Relaxed structures: MnSi on amorphous ZrO2

The learned potential PET-MAD made the oxide and the electrode by melting and quenching. DFT then relaxed the atoms toward forces of 0.1 eV/Å.

A periodic stack of oxide and electrode (Mn47O84Si46Zr42), relaxed in r2SCAN:
219
Lattice="10.5 0 0 0 10.5 0 0 0 26.2718" pbc="T T T"
Zr 2.171 8.273 0.094
Zr 2.168 2.756 0.18
Zr 9.845 0.452 0.281
O 0.601 9.395 0.292
Zr 7.696 3.182 0.63
Zr 9.927 5.9 0.627
O 3.389 4.294 0.687
O 6.051 10.11 0.943
O 3.618 1.518 1.061
O 1.183 6.753 1.077
O 3.812 6.769 1.058
O 0.893 4.124 1.353
O 6.412 7.486 1.396
O 3.267 9.369 1.377
O 0.984 1.515 1.499
O 6.02 4.689 1.629
O 8.716 4.635 1.68
O 8.724 9.654 1.711
O 6.389 2.12 1.841
O 8.884 1.764 1.964
Zr 2.443 5.446 2.116
O 9.276 7.022 2.22
Zr 4.69 8.194 2.381
Zr 2.603 0.57 2.544
Zr 7.254 0.321 2.555
Zr 7.434 6.134 2.699
Zr 10.491 2.748 3.035
Zr 5.566 3.373 3.252
Zr 9.615 8.621 3.422
O 0.982 9.495 3.351
O 3.708 4.48 3.458
O 3.043 7.058 3.473
O 4.094 1.873 3.627
O 5.935 9.469 3.599
O 5.636 6.81 3.664
O 0.827 4.455 3.89
O 3.492 9.85 3.895
O 1.566 1.798 4.031
O 7.174 4.469 3.984
O 8.024 7.444 4.309
O 8.459 10.095 4.263
O 6.544 1.584 4.361
O 9.63 1.974 4.84
O 0.432 7.306 4.846
Zr 2.127 8.512 4.822
Zr 4.803 0.456 5.038
Zr 4.304 6.047 5.089
Zr 2.996 3.236 5.177
Zr 6.448 8.215 5.291
O 5.045 3.965 5.407
O 4.244 8.092 5.578
Zr 0.443 5.404 5.694
Zr 8.009 1.054 5.791
O 2.593 5.354 5.836
O 9.051 5.038 5.929
Zr 0.84 1.126 6.059
O 3.415 1.432 6.056
Zr 7.147 4.563 6.105
O 6.401 10.132 6.146
O 6.125 6.365 6.177
O 1.637 9.842 6.157
O 1.229 3.171 6.291
O 9.619 0.223 6.928
O 7.402 2.691 6.891
Mn 1.719 3.112 8.121
Si 9.232 9.906 8.372
Si 3.917 3.401 8.501
Si 10.079 7.704 8.47
Si 0.481 5.327 8.741
Mn 7.302 3.172 8.773
Si 7.461 5.564 8.904
Si 3.433 6.428 8.86
Mn 2.606 1.382 9.193
Si 5.718 9.715 9.191
Si 5.605 7.197 9.35
Mn 3.675 8.678 9.416
Si 9.266 2.248 9.473
Mn 7.672 8.257 9.624
Si 1.597 9.732 9.594
Mn 7.698 0.316 9.729
Mn 5.26 4.774 9.706
Si 5.782 1.841 9.762
Mn 1.452 7.191 9.851
Mn 2.487 4.675 9.962
Mn 9.241 6.408 10.183
Si 1.092 2.809 10.303
Mn 10.032 9.175 10.386
Si 8.425 4.301 10.745
Mn 3.711 2.311 10.759
Mn 0.455 5.045 11.145
Si 3.65 10.314 11.087
Mn 6.709 5.996 11.202
Mn 7.758 2.042 11.341
Si 3.682 7.448 11.294
Mn 5.722 8.595 11.271
Mn 1.46 0.842 11.461
Mn 6.175 3.489 11.502
Si 9.709 0.63 11.563
Si 4.129 4.783 11.735
Mn 1.928 8.732 11.736
Si 0.084 7.366 11.822
Mn 5.582 0.738 11.872
Si 8.044 7.738 11.937
Mn 7.85 9.955 11.858
Mn 10.025 2.944 11.961
Mn 2.057 6.052 12.221
Mn 2.227 3.433 12.357
Mn 9.007 5.736 12.774
Si 5.426 7.223 13.026
Si 8.049 3.435 13.206
Mn 6.5 5.14 13.203
Mn 4.099 9.456 13.234
Mn 3.247 1.426 13.256
Mn 4.836 3.043 13.267
Si 7.404 1.082 13.407
Si 0.788 1.684 13.518
Si 0.358 4.421 13.52
Mn 6.553 9.138 13.637
Si 1.763 9.967 13.573
Si 2.811 7.645 13.83
Mn 4.107 5.549 13.965
Mn 0.48 7.846 14.031
Si 9.076 9.356 13.965
Si 5.196 0.708 14.265
Mn 8.168 7.138 14.305
Si 2.823 3.517 14.67
Mn 1.958 5.571 14.704
Mn 9.504 2.482 14.787
Mn 8.065 4.729 15.136
Mn 0.35 0.032 15.211
Si 5.593 4.094 15.18
Si 10.093 6.039 15.2
Mn 5.943 6.69 15.214
Si 4.782 8.709 15.346
Mn 6.809 1.986 15.413
Mn 3.157 10.401 15.55
Mn 7.125 9.28 15.726
Mn 4.123 2.141 15.848
Si 8.72 0.551 15.898
Mn 0.049 3.824 15.927
Si 1.526 8.695 15.967
Si 1.651 1.837 16.075
Mn 9.711 8.141 16.251
Mn 4.006 5.114 16.463
Si 7.769 6.933 16.628
Si 5.424 0.236 16.727
Si 8.404 2.754 17.017
Mn 6.873 4.725 17.002
Si 1.773 5.344 17.016
Si 5.363 6.864 17.446
Si 9.164 4.934 17.469
Si 5.797 2.547 17.551
Si 8.742 9.472 17.694
Mn 7.385 0.788 17.824
Si 3.274 3.211 17.772
Si 0.077 6.829 17.97
Si 5.12 4.655 18.529
O 2.409 0.545 19.634
O 10.429 6.952 19.646
O 2.787 7.602 19.69
O 7.411 1.042 19.799
O 1.891 4.606 20.138
Zr 7.066 9.429 20.13
O 5.109 10.079 20.143
Zr 2.006 2.357 20.203
O 5.022 5.155 20.159
O 10.471 2.765 20.3
O 6.995 7.446 20.298
O 8.483 4.367 20.435
Zr 3.203 9.381 20.479
Zr 8.511 2.301 20.842
Zr 10.473 4.969 20.775
Zr 6.987 5.637 20.933
Zr 3.191 6.067 20.863
O 8.875 9.356 21.144
O 3.761 2.498 21.306
Zr 10.381 8.1 21.451
O 1.411 9.415 21.5
Zr 5.326 1.134 21.568
O 6.68 2.815 21.736
O 1.292 6.563 21.931
O 4.096 7.596 21.99
O 9.116 6.429 22.082
O 6.763 10.303 22.137
O 3.694 10.258 22.415
O 1.582 1.84 22.55
O 9.142 1.407 22.611
O 0.321 4.237 22.569
O 3.104 4.858 22.659
O 6.59 5.481 22.865
Zr 3.282 2.927 23.311
Zr 8.452 9.91 23.266
Zr 1.597 10.432 23.328
O 10.339 9.086 23.358
O 5.113 1.854 23.497
O 8.501 3.858 23.624
Zr 1.533 5.614 23.733
Zr 6.492 3.493 23.771
O 7.627 8.124 23.823
Zr 4.273 8.341 23.807
Zr 10.188 2.735 23.878
Zr 8.288 6.138 24.032
O 4.672 4.161 24.616
O 1.634 3.672 24.664
O 2.744 6.931 24.719
O 2.723 9.393 24.688
O 5.505 9.764 24.736
O 0.434 0.936 24.786
O 10.264 5.732 24.843
O 3.132 1.618 24.95
O 5.47 7.228 25.134
O 8.332 10.219 25.329
O 6.584 2.163 25.471
O 7.071 4.798 25.489
Zr 5.001 0.937 25.703
O 9.379 2.584 25.849
Zr 7.01 8.596 25.929
O 8.438 7.035 25.967
Zr 5.075 5.452 26.135

A periodic stack of oxide and electrode (Mn47O84Si46Zr42), relaxed in r2SCAN:
219
Lattice="10.5 0 0 0 10.5 0 0 0 26.608" pbc="T T T"
Zr 3.923 0.033 0.142
Zr 7.759 1.812 0.319
Zr 3.507 3.397 0.584
O 6.937 10.443 0.797
O 7.33 3.854 0.947
O 1.674 2.561 0.999
O 10.097 4.945 1.02
O 5.785 6.605 1.038
O 9.639 2.465 1.189
Zr 9.547 6.863 1.228
O 4.675 8.925 1.197
O 2.077 10.384 1.153
O 4.514 1.597 1.502
O 2.296 7.425 1.486
O 7.951 8.228 1.504
O 10.204 10.472 1.798
O 3.695 4.835 2.011
Zr 4.098 7.086 2.173
Zr 8.228 9.971 2.422
O 7.616 1.631 2.524
Zr 1.514 8.983 2.548
Zr 0.769 1.721 2.564
Zr 8.662 3.907 2.55
O 10.375 7.86 2.889
O 8.693 5.955 2.98
Zr 5.609 1.233 3.285
O 2.43 2.645 3.627
O 10.287 3.142 3.63
O 3.189 8.479 3.621
O 6.539 9.877 3.598
O 5.537 3.195 3.83
O 1.241 0.12 3.98
O 4.795 6.234 4.047
Zr 3.69 4.309 4.058
O 9.019 9.566 4.465
O 4.054 0.527 4.557
O 8.076 3.828 4.557
Zr 9.281 7.215 4.572
O 2.192 5.324 4.861
O 6.574 1.229 5.374
Zr 2.585 1.696 5.428
O 7.452 7.562 5.398
Zr 3.489 9.203 5.482
O 10.047 5.678 5.596
Zr 7.195 9.827 5.607
Zr 6.49 3.246 5.725
Zr 9.918 3.586 5.665
O 0.515 8.092 5.741
O 3.877 3.134 5.815
Zr 5.511 6.815 5.844
O 0.443 1.776 5.878
Zr 0.089 10.182 5.972
O 5.397 8.976 6.122
O 3.39 7.287 6.257
O 5.983 5.058 6.422
Zr 1.541 6.301 6.405
O 2.21 10.356 6.456
O 8.366 3.038 6.879
O 8.76 10.255 6.916
O 0.973 4.223 7.114
Si 7.917 2.997 8.505
Si 1.393 4.407 8.724
Si 5.58 2.84 8.764
Mn 8.723 10.29 8.811
Si 4.047 4.553 9.328
Si 4.414 7.18 9.338
Si 2.241 1.051 9.645
Si 6.592 0.378 9.699
Si 8.51 4.831 9.729
Mn 2.386 6.109 9.736
Mn 0.341 10.195 9.729
Si 1.955 8.434 9.9
Si 9.207 8.364 9.875
Si 4.456 9.47 9.923
Mn 4.466 1.323 10.042
Mn 8.803 1.518 9.97
Si 0.309 2.521 9.966
Si 6.386 6.689 10.527
Mn 2.469 3.286 10.695
Mn 0.186 4.687 10.667
Si 0.487 6.844 10.775
Mn 7.064 8.882 10.89
Mn 7.018 2.314 10.999
Mn 8.664 6.575 11.145
Si 4.894 3.343 11.417
Mn 2.705 9.964 11.433
Mn 4.386 5.729 11.452
Si 8.996 10.277 11.496
Mn 6.886 4.626 11.611
Mn 0.694 1.003 11.745
Mn 5.333 0.213 11.758
Mn 9.123 3.826 11.829
Mn 4.817 8.217 11.928
Mn 0.162 8.765 11.873
Si 2.131 5.358 11.996
Si 3.312 1.606 12.157
Si 1.008 3.226 12.642
Mn 2.251 7.648 12.607
Mn 9.413 1.782 12.67
Si 8.433 8.247 12.717
Mn 0.025 6.082 12.915
Mn 6.458 6.89 12.893
Si 7.228 0.965 13.021
Mn 3.447 3.804 13.244
Si 8.188 5.459 13.412
Mn 6.438 9.41 13.378
Si 1.369 10.038 13.411
Mn 7.388 3.151 13.524
Mn 5.566 4.568 13.496
Si 3.947 9.804 13.497
Si 4.05 6.419 13.743
Mn 5.071 1.398 13.949
Mn 9.819 3.789 14.127
Si 0.22 8.006 14.24
Mn 9.128 9.909 14.229
Mn 0.522 1.467 14.463
Mn 1.76 5.63 14.463
Si 2.907 1.418 14.702
Mn 2.584 8.222 14.666
Mn 5.092 8.193 14.765
Mn 1.964 3.448 14.93
Si 7.42 7.914 14.978
Si 8.678 1.783 15.052
Si 9.985 5.825 15.146
Mn 6.128 5.802 15.336
Si 6.067 3.255 15.415
Si 3.981 4.57 15.507
Si 6.124 10.366 15.557
Mn 0.991 9.896 15.716
Mn 8.152 4.238 15.806
Mn 3.845 10.254 15.956
Si 0.056 3.184 16.225
Mn 9.367 9.142 16.226
Mn 3.576 6.711 16.271
Mn 0.853 7.261 16.407
Mn 4.242 2.342 16.532
Mn 8.716 6.993 16.635
Mn 1.772 1.3 16.729
Mn 8.063 0.262 16.791
Si 5.066 8.47 17.043
Si 2.525 8.719 17.045
Si 2.421 3.448 17.284
Si 10.103 1.095 17.407
Si 6.358 1.664 17.371
Mn 8.357 3.015 17.406
Si 7.412 5.479 17.746
Si 10.051 5.518 17.679
Si 5.125 5.84 17.661
Si 2.038 5.854 17.836
Si 7.391 8.639 17.801
Si 3.651 0.753 18.166
Si 4.921 3.59 18.247
Mn 0.459 3.615 18.413
O 2.163 6.22 19.505
O 7.453 8.542 19.548
O 4.92 3.375 19.923
O 9.613 6.616 20.139
O 3.192 8.987 20.053
O 1.431 3.368 20.216
O 10.028 0.207 20.297
O 7.987 1.955 20.366
Zr 10.096 2.262 20.472
Zr 0.428 5.223 20.517
Zr 7.804 10.358 20.565
Zr 3.026 7.3 21.014
Zr 3.868 0.032 21.138
Zr 6.769 3.451 21.063
Zr 8.037 7.159 21.095
O 5.855 10.394 21.067
Zr 3.291 3.783 21.418
O 4.431 5.905 21.422
O 2.946 1.822 21.607
O 9.634 4.01 21.631
O 7.198 5.31 21.681
O 8.934 8.874 21.684
O 1.914 5.302 22.017
O 1.407 8.052 22.048
Zr 0.214 9.811 21.981
O 5.211 3.58 22.401
O 6.515 7.806 22.514
O 4.141 8.778 22.543
O 10.359 1.391 22.555
O 2.139 10.302 22.707
O 7.657 0.19 22.787
O 7.636 2.791 22.888
Zr 5.557 6.194 23.173
O 8.962 6.542 23.157
O 4.664 0.914 23.324
Zr 6.007 9.661 23.446
O 2.971 3.485 23.536
Zr 8.731 4.494 23.466
Zr 2.481 1.482 23.833
O 3.534 6.638 23.862
Zr 2.495 8.487 23.869
Zr 8.872 1.255 23.989
O 10.255 9.662 24.085
Zr 5.405 2.687 24.249
Zr 1.952 5.343 24.163
O 6.757 4.774 24.258
O 0.084 4.6 24.401
O 1.06 7.176 24.523
Zr 9.326 7.841 24.656
O 7.59 8.9 24.86
O 6.755 1.579 25.149
O 0.86 1.682 25.147
O 5.795 6.952 25.137
O 8.888 3.062 25.209
O 5.086 9.601 25.32
O 2.378 9.954 25.305
O 3.734 1.81 25.55
O 9.096 0.574 25.945
O 5.003 3.991 25.916
O 2.163 4.441 25.999
O 8.383 6.494 26.086
Zr 0.235 3.502 26.249
Zr 6.554 5.333 26.263
Zr 0.443 10.316 26.252
O 10.306 8.379 26.543
Zr 6.396 8.443 26.578

A periodic stack of oxide and electrode (Mn47O84Si46Zr42), relaxed in r2SCAN:
219
Lattice="10.5 0 0 0 10.5 0 0 0 26.6733" pbc="T T T"
Zr 3.386 8.047 0.127
Zr 1.34 5.164 0.172
O 0.181 0.325 0.292
Zr 7.335 2.296 0.312
Zr 1.554 1.814 0.63
O 5.502 1.343 0.768
O 4.571 6.362 0.767
O 8.024 0.401 0.856
O 5.897 3.916 0.985
O 2.102 6.735 1.345
O 6.3 8.789 1.294
O 7.633 6.361 1.456
O 1.932 3.712 1.585
O 10.361 5.67 1.62
Zr 4.234 3.092 1.727
O 9.079 8.654 1.719
O 3.019 0.96 1.878
Zr 9.597 0.217 2.127
O 8.366 2.686 2.166
Zr 8.644 4.741 2.187
O 3.728 8.586 2.202
Zr 4.906 10.322 2.153
O 0.58 1.59 2.527
Zr 0.402 7.505 2.531
Zr 7.322 7.957 2.862
Zr 3.848 6.653 2.959
O 0.736 9.478 2.978
O 3.676 4.608 3.113
O 5.057 1.994 3.166
O 5.867 6.609 3.27
O 6.411 9.848 3.468
Zr 1.966 0.524 3.702
O 10.08 3.955 3.782
O 8.748 0.588 3.915
Zr 1.602 4.106 3.892
O 1.777 6.743 3.943
O 9.45 7.075 3.901
O 7.501 4.535 3.985
O 2.545 2.422 4.336
O 3.803 10.308 4.27
Zr 8.483 2.604 4.386
O 7.305 8.048 4.944
Zr 4.731 2.518 5.133
O 4.178 6.75 5.074
Zr 6.269 5.814 5.164
O 6.745 1.787 5.279
Zr 7.191 10.207 5.293
O 1.511 0.052 5.726
O 1.959 4.762 5.737
O 5.244 4.278 5.776
Zr 9.073 7.429 5.902
O 9.573 2.016 5.986
Zr 2.358 6.663 5.976
O 8.972 9.551 6.3
Zr 3.791 10.085 6.295
O 7.832 6.054 6.456
O 5.706 9.777 6.487
O 4.008 1.508 6.643
Zr 10.413 0.489 6.791
O 0.429 7.213 6.888
O 3.059 8.334 7.085
Si 0.728 2.271 8.733
Si 4.265 5.556 8.834
Mn 0.254 7.356 8.784
Mn 3.763 7.925 8.805
Si 6.027 4.005 9.112
Si 2.818 3.611 9.164
Si 9.75 9.333 9.251
Si 9.902 5.388 9.468
Si 9.209 3.137 9.923
Si 3.884 10.056 9.874
Si 4.875 2.233 10.101
Si 5.892 8.8 10.12
Mn 2.456 1.457 10.152
Si 1.913 7.777 10.275
Si 8.055 1.089 10.433
Mn 0.056 0.739 10.501
Si 8.875 7.288 10.515
Mn 0.884 3.82 10.565
Mn 4.16 7.18 10.672
Mn 8.087 9.404 10.819
Si 7.477 5.258 10.909
Mn 7.145 3.059 11.126
Mn 5.854 0.452 11.173
Mn 4.922 4.763 11.174
Si 2.559 5.59 11.192
Mn 0.372 6.235 11.422
Mn 0.116 8.721 11.38
Mn 3.283 3.421 11.528
Mn 6.613 7.214 11.695
Mn 3.652 0.888 11.889
Si 1.856 9.965 11.893
Si 1.359 2.15 12.116
Mn 9.545 2.143 12.078
Mn 4.421 9.043 12.201
Si 10.016 4.368 12.433
Si 9.501 10.375 12.59
Mn 7.511 1.081 12.743
Si 5.518 2.442 12.697
Mn 2.398 7.716 12.717
Si 6.673 9.384 12.742
Mn 8.855 8.092 12.833
Si 4.61 6.612 12.859
Mn 8.556 5.98 13.018
Mn 1.728 4.635 13.143
Mn 6.364 4.871 13.143
Si 4.009 4.343 13.538
Mn 3.094 2.146 13.645
Mn 8.296 3.423 13.661
Si 0.442 6.781 13.765
Mn 2.979 10.088 13.937
Si 6.834 7.305 14.016
Mn 5.187 0.361 14.072
Mn 0.367 2.964 14.093
Mn 0.334 9.171 14.098
Mn 9.399 1.189 14.506
Mn 4.546 8.163 14.527
Si 1.248 0.909 14.655
Mn 7.957 9.726 14.675
Mn 2.788 6.027 14.846
Si 7.067 1.655 14.904
Mn 4.994 2.91 14.997
Mn 5.324 5.663 14.979
Si 7.859 5.297 15.087
Mn 9.004 7.389 15.159
Si 2.236 8.266 15.164
Si 2.356 3.696 15.341
Mn 0.079 4.992 15.322
Mn 3.359 1.335 15.851
Si 9.055 3.192 15.934
Si 6.169 10.073 16.148
Mn 6.686 7.75 16.235
Si 9.748 9.504 16.169
Mn 6.75 3.609 16.255
Mn 4.042 9.399 16.267
Mn 0.68 2.4 16.539
Mn 0.467 7.49 16.48
Mn 1.492 10.187 16.588
Si 4.346 7.043 16.703
Mn 4.071 4.677 16.848
Si 1.913 5.674 17.006
Mn 8.725 5.799 17.096
Si 4.909 2.413 17.309
Si 6.303 5.659 17.27
Si 9.793 0.883 17.53
Si 10.49 4.322 17.601
Si 8.632 7.977 17.64
Si 2.584 3.028 17.689
Mn 7.854 10.165 17.653
Si 7.324 1.993 17.766
Si 2.372 8.405 17.891
Si 3.421 0.366 17.963
Si 0.022 6.492 18.538
Si 1.302 1.116 18.72
O 7.156 2.359 19.431
O 7.203 10.069 19.519
Zr 5.595 0.812 19.667
O 4.633 5.976 19.953
O 0.436 6.633 20.126
O 2.062 4.349 20.521
Zr 3.986 4.219 20.588
O 4.328 2.137 20.745
O 6.972 7.594 20.657
Zr 4.879 7.753 20.777
O 10.232 9.527 20.804
O 4.75 9.875 20.897
O 10.126 2.778 21.021
O 8.827 4.907 21.053
Zr 8.227 9.27 21.108
Zr 8.018 2.905 21.242
Zr 0.363 4.684 21.479
O 8.588 0.863 21.605
Zr 1.117 8.176 21.568
Zr 0.261 0.908 21.699
O 6.372 4.354 21.675
O 2.032 10.102 21.651
O 3.111 7.557 21.825
Zr 7.538 6.133 22.023
Zr 3.617 0.745 22.216
O 9.152 7.544 22.188
O 6.368 1.696 22.368
O 1.908 1.943 22.52
O 3.88 4.568 22.628
O 5.526 7.106 22.681
O 1.113 6.255 22.785
O 7.241 9.46 22.874
O 8.126 3.112 23.325
O 0.376 3.839 23.431
Zr 5.688 3.458 23.474
Zr 3.238 6.283 23.501
O 0.812 8.626 23.518
O 10.024 0.554 23.628
Zr 7.831 0.965 23.753
O 3.997 2.275 23.82
O 8.466 5.691 23.833
O 4.4 10.21 23.821
Zr 9.958 7.125 24.123
Zr 5.74 8.657 24.123
Zr 2.063 3.007 24.321
O 5.811 4.929 24.795
O 4.009 7.566 24.834
Zr 9.305 3.921 24.873
O 2.518 5.038 25.049
O 6.23 2.175 25.066
Zr 0.62 9.979 25.131
O 2.041 1.009 25.22
O 6.763 10.198 25.219
O 9.375 8.681 25.329
O 8.722 1.997 25.479
O 10.389 5.752 25.549
Zr 4.523 1.047 25.557
O 6.727 7.558 25.556
O 0.668 3.26 25.985
O 1.605 8.489 26.075
O 3.414 2.617 26.452
Zr 6.271 5.703 26.6
Zr 7.773 9.059 26.602
O 4.21 9.844 26.627
O 8.199 4.285 26.657

A periodic stack of oxide and electrode (Mn47O84Si46Zr42), relaxed in r2SCAN:
219
Lattice="10.5 0 0 0 10.5 0 0 0 26.9217" pbc="T T T"
O 4.712 2.567 0.062
Zr 7.243 5.767 0.361
Zr 9.149 9.028 0.39
Zr 3.783 7.432 0.455
O 5.052 9.055 0.492
O 2.779 0.477 0.634
O 8.69 2.357 0.722
Zr 10.108 4.034 0.679
O 1.352 2.729 0.922
Zr 6.627 2.346 1.082
O 5.391 6.359 1.147
O 2.075 8.293 1.098
O 1.041 5.287 1.17
O 7.635 7.736 1.154
O 0.185 10.474 1.192
O 5.531 0.782 1.683
O 6.519 4.292 1.739
O 10.107 7.859 1.754
O 8.136 10.164 1.847
O 3.462 4.045 1.919
O 8.731 5.346 1.873
Zr 6.227 9.424 2.237
Zr 2.082 9.962 2.325
Zr 1.265 6.74 2.501
Zr 9.514 1.189 2.586
O 3.436 6.901 2.617
O 10.036 3.244 2.756
Zr 4.782 5.233 2.805
O 7.584 2.075 3.056
Zr 1.842 3.097 3.105
Zr 8.595 7.267 3.11
O 3.956 9.626 3.232
O 1.055 0.991 3.367
Zr 7.992 4.085 3.412
O 6.565 7.953 3.586
O 3.461 2.082 3.703
O 1.573 8.561 3.84
O 2.008 4.994 3.856
O 5.88 3.995 4.035
O 10.399 6.51 3.968
O 6.39 10.494 4.165
O 7.948 5.806 4.447
O 9.378 0.928 4.595
Zr 3.607 7.8 4.638
O 8.92 8.573 4.601
Zr 4.327 0.667 4.763
O 4.552 5.992 4.769
Zr 7.457 1.446 5.238
O 1.056 3.021 5.236
O 8.285 3.395 5.394
Zr 0.755 0.952 5.639
Zr 0.225 7.918 5.576
Zr 6.974 8.822 5.573
O 2.645 0.365 5.706
O 4.888 8.906 5.712
O 5.492 2.053 5.829
Zr 1.58 4.924 5.847
O 2.144 7.036 5.823
Zr 5.054 4.146 5.898
Zr 8.43 5.207 6.439
O 0.287 9.664 6.38
O 7.516 10.46 6.514
O 3.23 4.301 6.63
O 10.38 5.976 6.672
O 7.899 7.366 6.769
O 6.44 5.044 6.909
Si 7.875 7.136 8.471
Mn 7.016 5.033 8.752
Si 8.867 3.686 8.861
Mn 10.02 5.759 8.904
Si 3.281 9.478 8.941
Si 10.255 1.508 8.95
Si 5.591 8.302 9.046
Si 4.158 1.23 9.29
Si 0.943 3.869 9.409
Si 5.092 3.898 9.528
Si 9.665 8.222 9.519
Si 7.456 0.482 9.581
Si 2.023 6.152 9.749
Mn 7.506 8.857 9.914
Mn 1.356 8.447 10.059
Mn 3.883 7.518 10.159
Si 5.876 6.231 10.35
Si 1.472 0.245 10.432
Mn 3.069 3.14 10.427
Mn 8.6 2.134 10.568
Mn 5.261 10.009 10.625
Mn 5.93 1.862 10.677
Mn 7.232 4.078 10.729
Mn 9.708 10.297 10.819
Mn 8.253 6.369 10.948
Mn 0.628 2.268 11.136
Mn 9.638 4.119 11.086
Mn 3.777 5.299 11.166
Si 0.025 6.42 11.169
Si 3.129 9.24 11.404
Mn 3.313 1.19 11.512
Mn 1.586 4.594 11.613
Mn 6.263 8.03 11.859
Si 8.593 8.477 11.872
Mn 7.298 0.206 11.991
Si 4.993 3.458 12.01
Mn 2.039 7.048 12.123
Si 0.738 9.049 12.269
Mn 6.296 5.45 12.536
Si 9.315 1.477 12.646
Si 4.242 7.293 12.664
Mn 7.346 2.879 12.762
Mn 1.041 0.865 12.928
Si 2.428 2.944 12.905
Mn 4.898 9.917 12.865
Si 8.666 5.011 12.955
Mn 5.429 1.476 13.148
Mn 3.668 4.958 13.398
Mn 0.071 3.448 13.582
Si 1.097 5.608 13.644
Mn 7.967 7.112 13.599
Mn 9.381 9.697 13.633
Mn 2.762 9.151 13.651
Si 3.27 0.847 13.931
Si 6.882 9.143 13.9
Mn 5.673 3.948 14.241
Mn 0.591 7.798 14.243
Mn 7.63 0.814 14.271
Mn 5.537 6.473 14.416
Mn 8.392 3.17 14.577
Mn 2.982 6.822 14.739
Si 0.976 10.029 14.798
Si 4.655 8.7 14.947
Mn 9.8 1.185 15.002
Si 1.458 2.213 15.006
Mn 3.729 2.708 15.105
Mn 9.761 5.374 15.116
Si 7.47 5.604 15.265
Si 5.825 1.774 15.381
Mn 1.787 4.519 15.492
Si 9.182 7.691 15.488
Si 4.033 4.968 15.848
Mn 6.782 7.998 15.919
Mn 8.123 9.818 15.988
Mn 2.436 8.689 16.095
Mn 10.341 3.069 16.342
Mn 6.143 3.938 16.307
Si 1.04 6.829 16.263
Mn 7.811 1.882 16.481
Mn 0.13 9.262 16.757
Si 8.482 4.228 16.932
Si 4.171 7.439 16.857
Si 3.63 1.296 17.046
Si 9.807 1.032 17.321
Si 2.076 3.18 17.338
Si 5.992 6.089 17.304
Si 0.356 4.998 17.468
Si 5.854 1.953 17.838
Si 8.521 8.222 17.771
Si 2.167 9.966 17.974
Si 7.537 0.164 18.153
Si 8.018 5.978 18.545
Si 9.796 9.804 18.85
O 4.426 9.219 20.104
O 7.989 5.527 20.164
O 1.924 7.554 20.364
O 10.366 9.807 20.413
Zr 3.35 0.444 20.51
O 2.828 2.351 20.558
O 3.958 5.628 20.585
Zr 2.445 4.236 20.746
O 0.503 4.605 20.743
O 5.991 7.439 20.773
O 5.829 3.486 20.987
Zr 6.041 5.477 21.205
Zr 3.757 7.609 21.157
O 7.753 0.277 21.271
Zr 6.227 9.401 21.314
O 8.701 2.732 21.392
O 5.184 0.726 21.559
Zr 9.267 4.707 21.636
Zr 0.677 8.175 21.718
Zr 9.726 0.872 21.79
Zr 6.761 2.065 21.912
O 2.414 9.91 21.942
O 9.961 6.748 22.52
O 0.689 1.964 22.576
O 7.373 5.179 22.721
O 4.758 8.717 22.737
O 2.45 4.417 22.788
O 10.313 9.646 22.888
O 2.28 7.542 23.028
O 4.925 5.989 23.059
O 7.285 8.794 23.133
O 8.611 1.008 23.613
O 9.75 4.298 23.599
O 6.734 2.719 23.831
Zr 1.073 3.323 23.923
Zr 3.03 9.396 23.886
Zr 3.216 5.898 24.298
Zr 8.863 9.543 24.281
Zr 6.161 4.627 24.356
Zr 10.021 6.154 24.608
Zr 5.934 8.337 24.617
O 4.716 10.168 24.849
O 4.278 4.255 24.916
O 1.268 5.346 24.896
O 1.757 10.265 25.087
O 3.844 7.775 25.153
Zr 8.213 2.107 25.352
O 2.265 2.465 25.375
O 6.49 6.451 25.407
O 9.856 8.057 25.394
O 10.262 2.769 25.678
O 7.427 9.059 25.724
O 9.479 0.232 25.916
O 7.12 3.905 26.102
O 6.737 1.159 26.281
O 9.181 5.453 26.278
Zr 0.965 1.048 26.41
O 3.181 5.749 26.483
Zr 4.637 0.518 26.697
Zr 3.125 3.728 26.819
